Relaxed crystal structures

CdAu2F8 (P4/mcc), relaxed in r2SCAN:
{"group": "P4/mcc", "cell": {"a": 5.755, "c": 10.317}, "sites": [["Cd", "2a", 0, 0, 0.25], ["Au", "4e", 0, 0.5, 0], ["F", "16n", 0.1468, 0.3073, 0.1302]]}

PbAu2F8 (I422), relaxed in r2SCAN:
{"group": "I422", "cell": {"a": 5.759, "c": 11.15}, "sites": [["Pb", "2a", 0, 0, 0], ["Au", "4d", 0, 0.5, 0.25], ["F", "16k", 0.1649, 0.326, 0.8719]]}

PbAu2F8 (I-4), relaxed in r2SCAN:
{"group": "I-4", "cell": {"a": 9.607, "c": 7.319}, "sites": [["Pb", "2a", 0, 0, 0], ["Pb", "2c", 0, 0.5, 0.25], ["Au", "8g", 0.1649, 0.225, 0.6218], ["F", "8g", 0.0144, 0.833, 0.7152], ["F", "8g", 0.0497, 0.7629, 0.2876], ["F", "8g", 0.0926, 0.4006, 0.5407], ["F", "8g", 0.154, 0.2259, 0.0246]]}
